Relaxed structures: P63/mmc InGaO3(0001) on P63mc GaN(0001)A

4 cells of InGaO3(0001) on 4 of GaN(0001)A, with [1-210] along [11-20]; the film is strained by −4.2% and −4.2% in the plane and +3.8% along its normal. The learned potential PET-MAD placed the film on the substrate, for up to three pairs of terminations. DFT then relaxed up to 6 Å on each side of the interface, with the rest of the substrate held and the rest of the film rigid, and the same atoms of each slab alone.

The strained slab of P63/mmc InGaO3(0001) alone (12 Ga, 12 In and 36 O atoms), relaxed in r2SCAN+rVV10:
60
Lattice="6.3647 0 0 -3.1824 5.512 0 0 0 33.6" pbc="T T F"
O 3.323 0.985 7.017
O -1.45 3.741 7.016
Ga 4.139 2.353 7.819
Ga -0.635 5.109 7.819
O 4.922 1.053 9.276
O 0.148 3.809 9.276
O 1.799 0.652 9.356
O 3.39 3.408 9.356
In 0.219 1.803 10.296
In 1.81 4.559 10.296
In 3.331 1.697 10.641
In -1.442 4.454 10.641
O -1.371 2.618 11.636
O 1.709 2.702 11.552
O 0.221 5.374 11.636
O -3.064 5.458 11.552
O 0.168 1.741 13.587
O 3.351 1.741 13.587
Ga -1.423 2.66 13.587
Ga 1.76 2.66 13.587
O -1.423 4.497 13.587
O 1.76 4.497 13.587
Ga -3.014 5.416 13.587
Ga 0.169 5.416 13.587
O -1.421 2.661 15.579
O 1.761 2.661 15.579
O -3.012 5.417 15.579
O 0.17 5.417 15.579
In 0.17 1.742 16.706
In 3.353 1.742 16.706
In -1.421 4.498 16.706
In 1.762 4.498 16.706
O 1.762 0.823 17.834
O 4.944 0.823 17.834
O 0.171 3.579 17.834
O 3.353 3.579 17.834
Ga 1.761 0.823 19.828
Ga 4.943 0.823 19.828
O 0.17 1.742 19.827
O 3.352 1.742 19.827
Ga 0.17 3.579 19.828
Ga 3.352 3.579 19.828
O -1.421 4.498 19.827
O 1.761 4.498 19.827
O 4.925 0.833 21.773
O 0.152 3.588 21.773
O 1.774 0.816 21.864
O 3.365 3.572 21.864
In 0.148 1.753 22.831
In 1.739 4.509 22.831
In 3.38 1.726 23.06
In -1.393 4.482 23.06
O -1.351 2.62 24.065
O 1.696 2.695 24.097
O 0.24 5.376 24.065
O -3.077 5.451 24.097
Ga 5.888 0.268 25.809
Ga 1.115 3.024 25.809
O 0.244 1.689 26.595
O 1.835 4.445 26.595
